Relaxed structures: amorphous SiO2/HfO2 with an oxide layer of 50% Ac and 50% Be

Each slab has the added oxide between SiO2 below and HfO2 above. Learned potentials melted, quenched and relaxed it. DFT then relaxed only its middle, for up to 12 steps.

A slab (Ac4Be4Hf24O106Si24), relaxed in r2SCAN:
162
Lattice="10.5 0 0 0 10.5 0 0 0 29" pbc="T T F"
O 7.487 4.775 5.333
O 4.785 4.361 5.443
O 6.222 2.207 5.606
O 2.153 3.563 5.803
O 9.976 4.324 5.767
O 9.567 6.902 5.798
Si 6.265 3.812 5.892
O 1.538 8.068 6.019
O 0.274 1.742 6.092
Si 8.825 5.439 6.096
O 9.984 9.557 6.188
O 6.051 10.086 6.165
O 8.296 1.01 6.259
Si 0.625 3.317 6.337
Si 3.409 4.463 6.325
O 2.889 5.972 6.347
O 4.306 8.141 6.422
Si 10.488 8.053 6.537
Si 6.728 1.001 6.589
Si 9.77 0.587 6.68
Si 2.859 7.511 6.787
Si 5.507 8.925 7.169
O 6.395 3.799 7.512
O 8.242 5.737 7.583
O 6.797 7.999 7.607
O 0.604 3.731 7.891
O 3.838 4.085 7.859
O 6.477 1.127 8.217
O 0.049 7.833 8.188
O 9.853 0.628 8.287
Si 7.15 6.618 8.4
O 2.609 7.785 8.371
Si 5.287 4.387 8.521
O 4.895 9.647 8.487
O 5.663 5.964 8.588
Si 1.304 8.324 9.176
Si 5.722 0.292 9.368
O 1.287 9.968 9.449
Si 0.364 3.581 9.485
O 9.367 4.24 9.604
Si 0.026 0.501 9.71
O 7.706 6.521 9.902
O 5.37 3.776 10.005
O 0.425 2.022 10.082
O 4.608 0.904 10.295
O 1.405 4.385 10.368
Si 8.908 5.556 10.423
O 6.9 10.208 10.392
O 10.073 6.649 10.547
O 1.599 7.949 10.773
O 9.528 10.301 10.808
Si 8.038 0.221 11.432
Si 5.016 3.963 11.572
Si 0.489 7.184 11.746
Ac 3.61 9.93 11.731
Be 1.379 4.584 11.844
O 3.765 2.996 11.945
O 8.615 4.962 11.866
O 4.57 5.508 11.876
O 8.157 1.688 11.964
O 6.342 3.711 12.489
O 1.116 5.929 12.532
O 4.807 8.06 12.595
O 10.247 8.105 12.818
O 1.309 3.459 12.946
Si 5.236 6.574 12.918
O 7.87 9.816 12.941
O 2.261 0.982 12.999
Si 7.532 4.728 13.046
Si 2.67 2.55 13.086
O 6.797 6.193 13.161
Be 9.455 9.262 13.393
O 5.491 0.593 13.506
Ac 9.71 2.088 13.788
O 8.521 4.237 14.216
Si 6.749 10.284 14.171
O 10.066 10.258 14.318
O 3.375 2.934 14.481
O 4.633 6.203 14.455
O 2.214 7.303 14.685
Hf 5.049 2.017 15.014
Ac 0.54 5.533 14.957
O 5.786 3.872 15.127
Be 3.642 7.268 15.08
O 6.328 9.048 15.065
O 7.235 0.98 15.29
Ac 1.484 9.411 15.482
Si 5.403 5.31 15.679
O 3.72 0.694 15.861
O 0.122 2.495 16.07
O 6.725 6.101 16.132
O 10.331 7.444 16.128
Be 5.312 9.085 16.206
O 4.096 8.149 16.279
O 4.315 5.415 16.86
O 5.495 2.144 17.147
Hf 7.187 1.06 17.428
O 9.101 0.15 17.525
O 5.632 10.041 17.474
O 1.632 5.638 17.592
O 1.706 0.389 17.688
Hf 3.681 1.342 17.738
O 9.1 5.409 17.662
O 1.819 8.162 17.729
Hf 0.009 1.683 17.788
Hf 7.269 6.479 17.955
Hf 3.503 6.875 17.996
Hf 0.034 6.977 18.03
O 8.331 2.537 18.229
O 2.753 2.947 18.209
O 8.488 7.975 18.316
O 5.617 7.485 18.533
O 0.227 3.121 19.151
Hf 1.885 4.407 19.201
Hf 8.973 4.204 19.255
Hf 5.291 9.287 19.327
Hf 1.834 9.52 19.259
Hf 9.041 9.625 19.301
O 7.139 0.054 19.53
O 0.154 8.387 19.534
O 3.519 8.38 19.497
O 3.771 0.354 19.554
O 7.316 5.397 19.638
O 0.123 0.398 19.735
O 0.11 5.591 19.749
O 3.41 5.668 19.654
O 1.898 4.385 21.371
O 5.401 4.382 21.369
O 8.896 4.384 21.368
O 1.903 9.635 21.375
O 5.396 9.633 21.369
O 8.897 9.633 21.371
O 1.898 1.663 21.567
O 5.396 1.661 21.568
O 8.898 1.66 21.565
O 1.899 6.913 21.565
O 5.399 6.911 21.563
O 8.899 6.912 21.566
Hf 0.148 0.55 21.856
Hf 3.647 0.548 21.857
Hf 7.146 0.549 21.853
Hf 0.148 5.8 21.853
Hf 3.648 5.799 21.852
Hf 7.147 5.799 21.852
Hf 1.898 3.136 22.955
Hf 5.397 3.136 22.956
Hf 8.897 3.136 22.953
Hf 1.9 8.384 22.957
Hf 5.399 8.385 22.953
Hf 8.899 8.385 22.956
O 0.145 4.432 23.327
O 3.649 4.431 23.327
O 7.148 4.433 23.329
O 0.147 9.681 23.331
O 3.651 9.68 23.333
O 7.145 9.682 23.328
O 0.147 1.991 23.38
O 3.646 1.989 23.382
O 7.148 1.99 23.378
O 0.149 7.239 23.38
O 3.65 7.238 23.378
O 7.149 7.24 23.377

A slab (Ac4Be4Hf24O106Si24), relaxed in r2SCAN:
162
Lattice="10.5 0 0 0 10.5 0 0 0 29" pbc="T T F"
O 8.751 1.072 5.428
O 0.899 1.515 5.545
O 9.747 3.645 5.635
O 7.981 8.925 5.705
O 6.188 0.344 5.906
O 9.071 6.394 5.912
O 3.649 1.097 5.96
Si 9.928 2.061 6.016
Si 7.746 10.481 6.145
O 7.373 4.471 6.284
Si 8.949 4.845 6.417
Si 2.13 1.106 6.543
Si 8.864 7.868 6.587
O 10.311 8.581 6.666
Si 5.07 1.144 6.758
O 5.533 2.681 6.924
O 1.906 10.106 7.12
Si 6.373 3.944 7.435
O 9.815 1.931 7.644
O 2.064 2.247 7.676
O 8.029 0.079 7.751
O 5.334 5.141 7.776
Si 0.784 9.171 7.803
O 9.45 4.824 7.974
O 8.181 7.773 8.072
O 4.922 0.519 8.258
O 1.421 7.861 8.489
Si 9.256 0.728 8.583
O 7.304 3.575 8.728
O 10.433 10.126 8.815
O 3.167 4.187 8.925
Si 4.35 5.271 9.044
Si 2.384 2.801 9.14
O 3.718 6.763 9.124
Si 8.497 4.541 9.327
Si 7.813 7.521 9.585
Si 2.325 7.378 9.729
O 6.316 8.091 9.698
Si 4.638 0.831 9.822
O 7.844 5.952 9.789
O 3.284 1.686 9.916
O 1.034 2.793 10.047
O 9.185 1.321 10.085
O 2.497 8.852 10.438
O 5.154 5.115 10.465
O 4.635 9.915 10.56
O 9.049 3.981 10.697
O 1.582 6.413 10.749
Si 0.122 1.724 10.834
O 5.674 1.697 10.751
O 8.755 8.232 10.755
Si 5.572 8.699 10.988
O 0.885 0.333 11.151
Si 1.783 9.594 11.641
O 4.845 7.487 11.752
Si 5.264 5.888 11.909
O 6.742 9.369 11.882
Be 8.806 3.428 12.103
Be 0.926 6.777 12.052
Si 8.281 9.015 12.125
Si 6.007 1.749 12.32
O 10.031 2.273 12.257
Be 8.817 1.281 12.414
O 7.565 2.126 12.422
O 6.735 5.787 12.588
O 1.165 8.351 12.566
O 9.063 10.338 12.601
O 4.078 5.271 12.825
O 2.743 10.308 12.755
O 0.054 6.023 13.029
O 5.548 0.498 13.335
O 5.146 2.789 13.342
Hf 8.645 6.115 13.429
O 8.713 4.067 13.549
O 8.49 8.145 13.46
Be 2.054 8.18 13.899
Si 2.146 0.228 14.212
O 0.829 1.101 14.387
Si 4.808 1.508 14.392
Si 3.652 5.595 14.362
O 2.869 7.047 14.38
O 3.306 1.158 14.84
Ac 0.295 3.502 14.838
O 1.763 9.315 14.943
O 2.489 4.615 14.958
O 5.025 5.673 15.242
Ac 9.626 9.841 15.164
Ac 6.801 4.006 15.257
O 8.555 6.06 15.369
O 5.532 1.838 15.76
O 9.085 1.756 15.758
Ac 1.956 6.726 16.813
O 10.226 8.022 16.939
O 10.397 5.208 17.184
O 3.979 7.975 17.236
O 7.138 7.875 17.274
O 0.151 0.076 17.361
O 3.747 0.079 17.43
O 7.067 5.287 17.398
Hf 8.796 6.616 17.439
O 7.238 0.157 17.501
O 7.166 2.681 17.461
O 3.877 5.356 17.517
Hf 1.992 1.121 17.672
Hf 8.884 1.487 17.744
O 0.592 2.631 17.69
Hf 5.44 6.684 17.683
Hf 5.428 1.411 17.824
O 3.402 2.537 17.862
Hf 0.069 4.176 18.911
O 1.867 8.247 18.857
Hf 3.75 9.149 18.886
Hf 0.064 9.166 18.887
Hf 7.201 9.194 18.93
Hf 7.182 4.024 19.005
Hf 3.793 4.135 19
O 8.912 8.028 19.109
O 5.47 2.861 19.243
O 8.955 2.903 19.19
O 5.476 8.046 19.245
O 8.902 5.431 19.328
O 5.442 0.086 19.402
O 8.977 0.097 19.399
O 1.913 0.297 19.414
O 1.902 5.002 19.359
O 5.498 5.404 19.447
O 0.191 4.211 21.085
O 3.683 4.203 21.083
O 7.184 4.205 21.081
O 0.183 9.46 21.08
O 3.684 9.455 21.078
O 7.188 9.454 21.079
O 0.186 1.488 21.271
O 3.685 1.481 21.275
O 7.188 1.481 21.274
O 0.188 6.736 21.274
O 3.686 6.73 21.277
O 7.187 6.731 21.275
Hf 1.934 0.37 21.561
Hf 5.435 0.368 21.562
Hf 8.938 0.368 21.564
Hf 1.936 5.618 21.569
Hf 5.436 5.617 21.566
Hf 8.938 5.619 21.565
Hf 0.187 2.954 22.666
Hf 3.685 2.952 22.666
Hf 7.187 2.952 22.664
Hf 0.187 8.206 22.665
Hf 3.687 8.204 22.663
Hf 7.188 8.203 22.664
O 1.936 4.247 23.045
O 5.434 4.245 23.038
O 8.933 4.246 23.036
O 1.934 9.498 23.033
O 5.436 9.496 23.035
O 8.934 9.497 23.039
O 1.934 1.804 23.09
O 5.436 1.804 23.089
O 8.938 1.805 23.092
O 1.936 7.058 23.093
O 5.437 7.055 23.089
O 8.938 7.055 23.092

A slab (Ac4Be4Hf24O106Si24), relaxed in r2SCAN:
162
Lattice="10.5 0 0 0 10.5 0 0 0 30" pbc="T T F"
O 8.5 3.417 5.483
O 6.526 1.433 6.002
Si 7.221 2.867 6.403
O 3.839 0.305 6.571
O 5.876 3.805 6.616
Si 9.366 3.855 6.873
Si 5.399 0.698 6.968
O 9.153 5.465 7.025
O 0.466 3.497 7.093
O 6.089 9.77 7.236
O 1.533 9.385 7.422
Si 2.679 0.043 7.719
O 3.312 3.668 7.716
O 8.234 2.994 7.755
O 7.688 7.738 7.813
Si 4.943 3.433 7.926
O 1.906 1.447 7.951
Si 1.785 3.06 8.018
Si 8.811 6.591 8.146
O 5.182 1.82 8.158
O 10.291 7.312 8.338
Si 6.584 8.789 8.403
Si 1.046 8.331 8.601
O 2.461 7.602 9.044
O 5.242 8.067 9.025
O 5.672 4.279 9.106
O 3.459 9.999 9.065
O 8.081 5.749 9.343
O 1.367 3.552 9.514
O 7.314 9.8 9.452
Si 3.756 8.474 9.597
O 0.505 9.265 9.815
Si 7.031 4.596 9.972
O 7.613 3.128 10.343
O 9.814 1.061 10.643
Si 7.495 9.815 11.043
Si 8.754 2.26 11.136
O 9.872 3.561 11.097
Si 0.963 3.652 11.078
Si 10.329 10.057 11.061
O 3.816 8.534 11.213
O 6.454 5.293 11.342
O 8.943 9.11 11.289
O 7.5 0.845 11.582
O 6.36 8.924 11.71
O 1.462 5.078 11.799
O 1.53 2.513 12.12
O 3.986 5.344 12.388
Si 4.879 8.948 12.389
O 0.649 9.737 12.367
Si 5.532 4.935 12.609
O 8.585 2.433 12.801
Ac 10.408 7.44 12.83
O 5.684 3.374 13.019
Si 2.52 5.297 13.088
Be 7.693 0.966 13.211
O 4.669 10.263 13.236
O 9.302 5.248 13.393
O 4.942 7.723 13.425
Si 1.528 2.689 13.747
Si 9.155 3.714 13.706
O 2.016 6.58 13.929
O 8.374 10.287 13.879
O 2.489 3.969 14.038
O 6.093 5.583 14.001
O 6.475 1.307 14.253
O 0.035 3.071 14.327
Si 6.306 2.906 14.436
Be 5.406 0.115 14.506
O 2.142 1.428 14.548
Si 5.532 6.928 14.667
O 7.857 3.528 14.77
O 9.688 8.32 14.933
O 2.151 9.264 15.123
Si 9.115 9.856 15.207
O 10.424 0.311 15.444
Si 1.531 0.211 15.469
O 6.677 7.587 15.62
O 5.566 3.146 15.829
O 4.303 6.885 15.754
O 5.099 10.13 15.992
Hf 2.315 7.56 16.165
O 8.308 9.853 16.638
O 1.122 5.954 16.773
O 1.93 0.687 17.008
Ac 9.167 7.241 16.986
Hf 5.409 8.368 17.042
Ac 4.336 1.669 17.205
Ac 8.101 3.129 17.172
O 1.07 8.563 17.432
O 3.58 8.047 17.816
O 8.273 5.243 17.959
O 6.676 1.418 18.339
O 5.841 6.715 18.412
O 10.271 3.516 18.482
O 2.973 3.712 18.535
Hf 1.145 4.998 18.513
O 9.773 1.009 18.55
O 5.93 3.833 18.646
O 6.416 9.171 18.613
Hf 0.946 10.2 18.554
O 9.552 8.98 18.777
Hf 8.045 10.441 18.884
Hf 4.55 5.301 19.152
O 2.914 10.036 19.21
O 2.628 6.171 19.313
O 10.379 6.285 19.332
Be 8.232 5.269 19.506
Be 4.101 0.011 19.992
O 4.482 1.484 19.981
Hf 3 8.054 19.996
O 1.251 1.378 20.117
Hf 9.955 2.441 20.137
Hf 6.375 2.594 20.143
O 7.964 6.64 20.231
Hf 6.331 7.821 20.179
Hf 2.746 2.709 20.305
Hf 9.699 7.804 20.342
O 8.104 1.427 20.401
O 8.136 3.976 20.463
O 1.089 8.804 20.526
O 4.649 6.744 20.605
O 1.136 3.945 20.681
O 8.01 9.203 20.711
O 4.682 9.283 20.703
O 4.556 3.969 20.75
O 2.86 2.774 22.348
O 9.863 2.781 22.347
O 2.862 8.025 22.34
O 6.361 8.029 22.344
O 9.861 8.031 22.348
O 6.357 2.777 22.351
O 2.863 0.052 22.542
O 6.363 0.057 22.537
O 9.863 0.057 22.534
O 2.861 5.299 22.536
O 6.363 5.304 22.538
O 9.86 5.308 22.545
Hf 1.108 4.189 22.83
Hf 4.611 4.185 22.829
Hf 8.112 4.191 22.832
Hf 1.112 9.439 22.826
Hf 4.613 9.439 22.826
Hf 8.113 9.44 22.826
Hf 2.862 1.522 23.933
Hf 6.363 1.522 23.932
Hf 9.863 1.524 23.928
Hf 2.863 6.773 23.923
Hf 6.362 6.775 23.927
Hf 9.862 6.778 23.933
O 1.108 2.816 24.305
O 4.607 2.818 24.308
O 8.114 2.816 24.302
O 4.612 5.626 24.35
O 1.114 8.068 24.299
O 4.611 8.067 24.298
O 8.111 8.07 24.3
O 1.111 0.374 24.355
O 4.615 0.376 24.354
O 8.113 0.374 24.354
O 1.114 5.627 24.356
O 8.11 5.628 24.361

A slab (Ac4Be4Hf24O106Si24), relaxed in r2SCAN:
162
Lattice="10.5 0 0 0 10.5 0 0 0 29" pbc="T T F"
O 1.021 2.878 5.507
O 8.848 3.365 5.487
O 9.662 0.844 5.637
O 8.934 8.699 5.634
O 3.728 3.622 5.672
O 1.872 5.429 5.694
O 8.555 5.945 5.716
O 5.6 1.878 5.975
Si 10.038 2.383 6.027
O 6.349 4.383 5.969
Si 2.183 3.877 6.102
Si 7.954 4.515 6.233
O 3.03 7.819 6.321
Si 5.149 3.364 6.421
Si 9.135 7.288 6.436
Si 8.817 10.15 6.369
O 4.617 9.996 6.489
O 7.244 10.468 6.486
Si 1.817 6.752 6.649
O 0.26 7.228 6.613
Si 5.798 0.552 6.866
Si 4.233 8.568 7.156
O 5.679 7.827 7.351
O 10.024 2.492 7.655
O 2.139 3.711 7.723
O 8.171 4.303 7.848
O 8.223 7.359 7.795
O 9.385 9.998 7.87
O 4.959 3.397 8.048
O 2.187 6.271 8.16
O 5.723 0.973 8.448
Si 6.803 7.678 8.52
Si 9.48 3.697 8.597
O 0.044 4.913 8.699
O 3.749 8.803 8.67
O 1.15 9.013 8.668
Si 1.66 4.864 8.756
O 6.273 6.147 8.901
Si 5.604 2.496 9.23
Si 10.202 9.527 9.152
Si 2.46 8.909 9.63
O 6.772 3.562 9.787
O 6.988 8.456 9.912
Si 6.731 5.193 10.106
O 9.55 8.322 10.063
O 10.488 0.245 10.161
O 9.709 3.218 10.153
O 1.779 4.484 10.321
O 2.588 10.305 10.47
O 4.743 2.183 10.566
O 8.083 6.036 10.628
O 2.409 7.747 10.756
Si 8.25 7.67 10.777
Si 0.599 3.511 11.046
Si 1.283 0.583 11.089
O 1.488 2.152 11.098
O 5.576 5.363 11.205
Si 5.168 2.249 12.156
O 6.742 2.111 12.286
Si 2.223 7.134 12.271
O 7.924 8.148 12.256
O 3.342 5.964 12.395
O 0.25 3.988 12.523
O 1.109 0.033 12.593
Si 4.785 5.279 12.594
Ac 5.255 9.277 12.621
O 9.258 1.206 12.73
O 0.806 6.598 12.687
Be 7.758 1.174 12.867
O 4.632 3.654 12.895
O 4.455 1.084 13.044
Be 8.369 9.232 13.204
Be 0.447 5.263 13.328
O 2.736 8.379 13.257
O 7.228 10.27 13.521
Si 10.344 0.355 13.551
O 5.62 6.151 13.663
O 9.633 9.463 14.031
O 0.278 1.185 14.873
O 0.423 4.947 14.884
Si 2.878 8.565 14.91
O 4.536 8.787 14.876
O 3.76 4.985 15.337
Ac 4.239 2.483 15.356
Hf 10.345 3.034 15.439
O 8.394 2.521 15.459
O 2.355 7.25 15.647
Hf 5.526 5.888 15.665
O 2.299 9.871 15.671
O 6.254 4.099 15.86
O 6.861 7.47 16.009
Ac 8.176 10.346 16.032
O 1.803 3.18 16.231
Be 5.012 9.511 16.192
O 5.814 0.301 16.302
Hf 1.933 5.406 16.26
Hf 7.691 3.356 17.211
O 9.854 3.23 17.413
O 4.177 8.941 17.363
O 9.017 8.467 17.504
O 3.549 1.409 17.55
O 8.27 5.227 17.709
Hf 2.446 10.099 17.703
O 3.192 4.572 17.8
Hf 7.51 7.147 17.834
O 0.753 5.668 17.884
O 5.533 6.244 17.921
O 8.025 1.385 17.969
O 0.978 1.001 18.149
Hf 2.197 2.812 18.282
O 5.995 3.388 18.42
O 1.367 8.694 18.551
O 6.527 8.598 18.908
Ac 5.638 1.067 18.998
Hf 9.795 1.624 19.149
Hf 4.632 4.766 19.139
Hf 9.928 4.819 19.05
Hf 4.638 8.178 19.166
Hf 10.077 8.467 19.194
O 0.728 3.215 19.547
O 9.03 6.708 19.631
O 3.664 9.967 19.619
O 3.635 3.045 19.741
O 8.644 3.231 19.709
O 9.21 10.194 19.692
O 3.686 6.532 19.756
O 4.839 1.378 21.349
O 10.087 1.375 21.33
O 4.837 4.876 21.349
O 10.087 4.87 21.334
O 4.84 8.372 21.348
O 10.087 8.375 21.332
O 2.311 1.374 21.537
O 7.558 1.371 21.533
O 2.313 4.87 21.539
O 7.558 4.872 21.527
O 2.314 8.375 21.538
O 7.559 8.371 21.524
Hf 3.429 3.122 21.835
Hf 8.676 3.122 21.812
Hf 3.43 6.623 21.832
Hf 8.678 6.622 21.812
Hf 3.428 10.125 21.831
Hf 8.676 10.121 21.811
Hf 0.835 1.371 22.92
Hf 6.094 1.37 22.931
Hf 0.839 4.869 22.922
Hf 6.095 4.871 22.928
Hf 0.839 8.373 22.919
Hf 6.096 8.369 22.927
O 4.8 3.126 23.308
O 7.243 3.123 23.345
O 10.044 3.121 23.287
O 1.985 6.622 23.349
O 4.799 6.623 23.308
O 7.243 6.622 23.343
O 10.046 6.623 23.286
O 4.799 10.125 23.303
O 7.242 10.116 23.345
O 10.043 10.127 23.285
O 1.987 3.119 23.356
O 1.984 10.122 23.352

A slab (Ac4Be4Hf24O106Si24), relaxed in r2SCAN:
162
Lattice="10.5 0 0 0 10.5 0 0 0 29" pbc="T T F"
O 0.058 4.29 5.342
O 0.013 8.662 5.334
O 8.322 10.027 5.412
O 9.067 2.102 5.45
O 1.52 6.485 5.584
O 8.272 7.332 5.607
O 6.614 1.457 5.731
O 2.605 4.09 5.707
O 2.578 8.879 5.673
O 8.034 4.657 5.804
Si 9.26 3.594 6.011
Si 9.034 8.709 5.983
Si 8.101 0.973 6.086
Si 1.323 4.971 6.081
Si 1.286 8.006 6.062
O 4.821 10.1 6.097
O 4.25 2.17 6.191
O 4.728 7.453 6.228
O 4.949 4.838 6.529
Si 3.943 8.838 6.524
Si 5.319 1.043 6.587
Si 3.852 3.66 6.619
Si 8.076 6.075 6.611
Si 5.199 6.271 7.234
O 6.773 6.34 7.495
O 9.481 3.463 7.628
O 9.126 8.83 7.608
O 8.233 0.871 7.709
O 1.112 4.947 7.709
O 9.29 6.03 7.692
O 1.049 8.034 7.674
O 3.565 8.89 8.103
O 5.707 0.946 8.177
O 3.523 3.583 8.179
Si 10.117 4.784 8.332
Si 10.39 8.672 8.61
O 0.625 10.14 8.584
O 4.507 6.543 8.681
Si 7.152 0.854 8.928
O 1.491 1.993 8.956
Si 2.687 3.038 9.44
Si 3.983 7.937 9.38
Si 0.879 0.703 9.722
O 7.298 2.141 9.87
O 9.832 4.429 9.863
O 7.58 10.083 9.901
O 9.766 8.591 10.101
O 2.607 8.113 10.236
O 1.936 4.213 10.28
O 9.923 0.808 10.493
O 3.751 2.374 10.46
O 5.104 8.219 10.592
Si 8.995 9.936 10.694
O 1.922 0.138 10.861
Si 0.533 4.639 10.959
O 0.427 6.248 11.039
Si 2.287 9.175 11.435
Ac 7.922 3.154 11.802
O 4.313 4.474 11.911
Si 4.204 2.823 11.962
O 0.09 3.755 12.207
Si 4.955 8.319 12.237
O 1.048 8.572 12.269
O 8.874 9.763 12.285
O 5.662 2.279 12.422
O 2.47 6.446 12.401
Si 0.93 6.955 12.409
O 3.596 9.245 12.429
Si 3.738 5.626 12.878
O 4.916 6.797 12.921
O 3.163 2.263 13.069
O 6.029 9.103 13.15
O 8.934 1.64 13.448
O 10.491 6.468 13.564
Si 9.114 0.046 13.723
Ac 0.897 2.554 14.17
O 7.294 4.777 14.191
O 3.222 4.895 14.218
Be 7.027 8.72 14.269
Ac 4.89 0.887 14.423
O 0.115 10.468 14.396
Be 6.42 5.998 14.615
O 8.149 9.663 14.69
O 6.985 7.423 15.132
O 6.956 1.772 15.45
O 2.637 0.814 15.528
Ac 9.524 7.122 15.504
Hf 7.826 3.6 15.734
O 9.778 3.749 15.692
O 5.344 5.766 15.68
O 1.506 7.956 15.663
Hf 1.256 9.88 16.042
Hf 3.678 4.713 16.094
O 4.285 2.851 16.368
O 1.78 3.737 16.537
O 5.152 10.46 16.837
Be 0.256 4.237 16.992
O 7.814 5.26 17.076
O 0.689 1.26 17.17
Hf 2.643 1.959 17.228
Hf 6.339 6.862 17.219
O 10.358 8.874 17.176
O 0.148 5.902 17.323
O 3.004 6.124 17.349
Hf 6.759 1.012 17.439
O 7.102 2.937 17.645
O 2.552 9.287 17.665
Hf 1.55 7.499 17.796
O 8.566 0.317 17.961
O 8.096 7.525 18.15
Be 6.901 4.359 18.183
O 5.501 5.157 18.16
O 5.067 7.864 18.342
O 10.051 3.73 18.386
Hf 4.3 9.837 18.73
Hf 9.923 1.697 18.795
O 3.164 1.137 18.907
Hf 9.381 9.091 18.937
Hf 9.305 5.712 18.973
Hf 3.868 5.807 19.186
O 6.035 0.459 19.253
O 0.079 7.5 19.382
O 2.728 4.273 19.518
O 0.277 10.493 19.528
O 7.588 4.531 19.574
O 2.571 7.218 19.686
O 8.502 1.658 20.38
O 0.522 2.221 20.563
O 3.446 9.759 20.622
O 0.132 5.322 20.662
O 8.467 6.5 20.796
O 5.051 5.714 20.912
O 8.639 9.331 20.852
O 5.955 9.088 20.993
Hf 1.844 0.538 21.193
Hf 1.558 3.883 21.158
Hf 6.542 4.196 21.179
Hf 6.984 0.434 21.261
O 5.847 2.274 21.333
Hf 1.45 7.145 21.415
O 0.992 9.114 21.529
O 2.871 2.434 21.685
Hf 7.122 7.617 21.941
Hf 9.542 2.119 22.103
O 8.175 3.614 22.225
O 2.486 5.34 22.164
Hf 9.33 5.427 22.321
Hf 4.33 9.254 22.396
O 7.052 5.69 22.627
O 3.033 7.668 22.622
Hf 9.715 9.398 22.562
O 0.362 0.669 22.714
O 0.138 3.807 22.746
Hf 4.34 5.927 22.727
O 8.364 0.576 22.769
Hf 4.457 2.024 22.766
O 10.414 7.087 22.806
O 3.135 0.316 22.926
O 5.648 0.335 22.887
O 4.787 3.974 23.241
O 5.419 7.64 23.16
O 8.181 8.375 23.333

A slab (Ac4Be4Hf24O106Si24), relaxed in r2SCAN:
162
Lattice="10.5 0 0 0 10.5 0 0 0 29" pbc="T T F"
O 4.976 3.59 5.409
O 7.311 4.863 5.461
O 5.118 6.359 5.47
O 6.064 8.851 5.522
O 5.819 0.955 5.611
O 8.28 0.032 5.742
O 8.697 2.614 5.715
O 0.345 1.408 5.788
O 3.318 1.573 5.888
Si 5.746 4.946 5.926
O 3.46 8.271 6.125
Si 6.719 10.214 6.146
Si 4.845 2.131 6.161
O 9.864 5.05 6.219
Si 5.002 7.804 6.199
Si 9.296 1.217 6.292
Si 8.514 4.124 6.273
Si 1.825 1.175 6.466
O 1.703 10.051 6.471
O 1.164 7.209 6.676
Si 2.095 8.552 6.951
Si 0.31 5.913 7.25
O 5.679 4.941 7.558
O 5.481 2.404 7.671
O 1.847 2.175 7.754
O 7.958 3.794 7.77
O 5.318 7.782 7.799
O 6.62 9.999 7.784
O 9.252 0.925 7.921
O 1.253 4.799 7.983
Si 6.4 3.652 8.242
O 9.771 6.56 8.276
O 2.117 8.838 8.55
Si 1.799 3.466 8.732
Si 5.643 9.071 8.733
O 8.858 8.914 8.95
O 4.357 10.012 9.051
Si 9.141 0.024 9.304
Si 9.012 7.391 9.348
O 7.592 6.584 9.474
O 0.459 3.266 9.695
Si 2.933 9.621 9.711
O 2.999 3.322 9.802
O 6.134 3.629 9.828
O 2.427 0.649 9.955
O 7.943 0.65 10.22
O 6.24 8.578 10.189
O 10.447 0.132 10.32
Be 10.143 3.957 10.636
Si 2.906 1.951 10.744
Si 6.63 7.063 10.698
O 9.875 7.317 10.711
O 5.216 6.362 11.022
O 2.948 8.773 11.037
O 4.457 1.838 11.223
Si 5.629 2.996 11.241
O 9.734 4.873 11.709
Si 0.366 0.826 11.778
Si 7.903 1.158 11.786
O 1.627 2.032 11.833
O 7.008 2.504 11.893
Si 9.302 6.443 11.946
O 7.678 6.76 11.959
O 9.459 1.61 12.161
O 4.935 4.08 12.209
Si 4.583 5.641 12.352
O 3.01 5.838 12.671
O 7.218 0.105 12.752
O 0.808 10.312 12.943
Ac 2.222 8.296 13.147
O 10.133 6.95 13.223
Be 6.074 9.707 13.214
O 5.445 6.22 13.585
O 4.591 9.651 13.678
Ac 1.193 4.416 13.917
O 6.879 8.536 13.918
Si 6.204 7.208 14.574
O 9.442 4.927 14.769
Be 7.762 9.48 14.931
O 10.179 2.582 15.2
Hf 9.48 6.982 15.231
O 9.21 8.994 15.194
O 1.094 6.55 15.33
O 7.463 6.565 15.38
O 5.155 7.67 15.705
O 2.581 8.78 15.735
Hf 4.405 9.7 15.662
O 3.369 0.898 15.806
Si 9.2 3.72 15.837
Ac 0.564 0.35 15.857
O 6.822 10.271 15.915
O 2.649 3.431 16.033
Be 3.746 2.278 16.275
O 7.673 3.478 16.265
Hf 1.574 7.477 17.09
O 10.024 4.217 17.212
O 9.717 6.939 17.278
O 4.971 2.317 17.388
O 0.68 9.127 17.636
O 5.183 9.475 17.631
O 9.085 0.367 17.707
Hf 1.535 3.676 17.659
Ac 6.615 7.222 17.704
O 0.771 1.876 17.822
O 5.049 5.279 17.753
Hf 7.003 0.254 17.889
Hf 6.533 3.734 17.968
O 1.654 5.669 18.186
O 3.117 7.616 18.449
O 7.836 5.201 18.646
O 7.627 2.133 18.684
O 7.727 9.085 18.781
Hf 9.774 5.554 18.93
Hf 9.728 9.133 19.036
O 2.992 0.361 19.109
Hf 9.67 1.912 19.071
O 2.955 3.645 19.088
Hf 3.778 5.689 19.177
Hf 4.138 1.979 19.285
Hf 4.059 9.241 19.265
O 0.058 3.766 19.633
O 5.565 0.384 19.662
O 5.49 3.625 19.742
O 5.196 7.253 19.728
O 10.468 7.324 19.706
O 0.025 0.277 19.806
O 4.187 2.039 21.341
O 9.438 2.035 21.34
O 4.19 5.532 21.336
O 9.437 5.537 21.336
O 4.187 9.048 21.333
O 9.436 9.047 21.332
O 1.463 2.037 21.539
O 6.713 2.034 21.53
O 1.46 5.534 21.533
O 6.711 5.53 21.536
O 1.46 9.038 21.529
O 6.71 9.033 21.533
Hf 0.344 0.287 21.824
Hf 5.594 0.284 21.822
Hf 0.346 3.783 21.827
Hf 5.594 3.78 21.827
Hf 0.347 7.287 21.82
Hf 5.6 7.282 21.823
Hf 2.931 2.035 22.927
Hf 8.178 2.031 22.922
Hf 2.932 5.534 22.918
Hf 8.182 5.531 22.921
Hf 2.931 9.039 22.917
Hf 8.183 9.036 22.918
O 4.22 0.287 23.295
O 7.027 0.284 23.347
O 9.469 0.283 23.297
O 4.222 3.786 23.299
O 9.47 3.786 23.296
O 1.785 7.287 23.341
O 4.224 7.288 23.288
O 7.035 7.282 23.348
O 9.474 7.288 23.289
O 1.778 0.284 23.351
O 1.782 3.788 23.353
O 7.03 3.779 23.352
